Relaxed crystal structures

Na2Hg(CO3)2 (R-3), relaxed in HSE06:
{"group": "R-3", "cell": {"a": 5.067, "c": 17.897}, "sites": [["Na", "6c", 0, 0, 0.1888], ["Hg", "3a", 0, 0, 0], ["C", "6c", 0, 0, 0.4172], ["O", "18f", 0.0358, 0.2692, 0.5814]]}

Na2CO3 (P-62m), relaxed in HSE06:
{"group": "P-62m", "cell": {"a": 4.996, "c": 3.079}, "sites": [["Na", "2d", "1/3", "2/3", 0.5], ["C", "1a", 0, 0, 0], ["O", "3f", 0.2573, 0, 0]]}

Na2C2O5 (C2), relaxed in HSE06:
{"group": "C2", "cell": {"a": 12.191, "b": 5.154, "c": 3.494, "beta": 91.66}, "sites": [["Na", "4c", 0.1525, 0.372, 0.7143], ["C", "4c", 0.0941, 0.8828, 0.1543], ["O", "2a", 0, 0.0042, 0], ["O", "4c", 0.1672, 0.0465, 1.227], ["O", "4c", 0.0966, 0.6472, 0.2054]]}

Na2C2O5 (Amm2), relaxed in HSE06:
{"group": "Amm2", "cell": {"a": 3.216, "b": 12.896, "c": 5.312}, "sites": [["Na", "4e", 0.5, 0.1696, 0.375], ["C", "4d", 0, 0.0961, 0.877], ["O", "2a", 0, 0, -0.0037], ["O", "4d", 0, 0.1686, 0.0344], ["O", "4d", 0, 0.1029, 0.6467]]}

Na2C3O7 (C2), relaxed in HSE06:
{"group": "C2", "cell": {"a": 15.486, "b": 5.278, "c": 3.672, "beta": 98.99}, "sites": [["Na", "4c", 0.1624, 0.396, 0.2188], ["C", "2a", 0, 0.8266, 0], ["C", "4c", 0.1392, 0.9031, 0.7749], ["O", "2a", 0, 0.6006, 0], ["O", "4c", 0.0647, -0.0178, 0.9372], ["O", "4c", 0.1862, 0.0876, 0.7413], ["O", "4c", 0.1461, 0.68, 0.6966]]}

Na2C2O5 (Imm2), relaxed in HSE06:
{"group": "Imm2", "cell": {"a": 3.413, "b": 12.875, "c": 5.215}, "sites": [["Na", "4d", 0, 0.3373, 0], ["C", "4d", 0, 0.0969, 0.0096], ["O", "2a", 0, 0, 0.1281], ["O", "4d", 0, 0.1055, 0.775], ["O", "4d", 0, 0.1678, 0.1737]]}
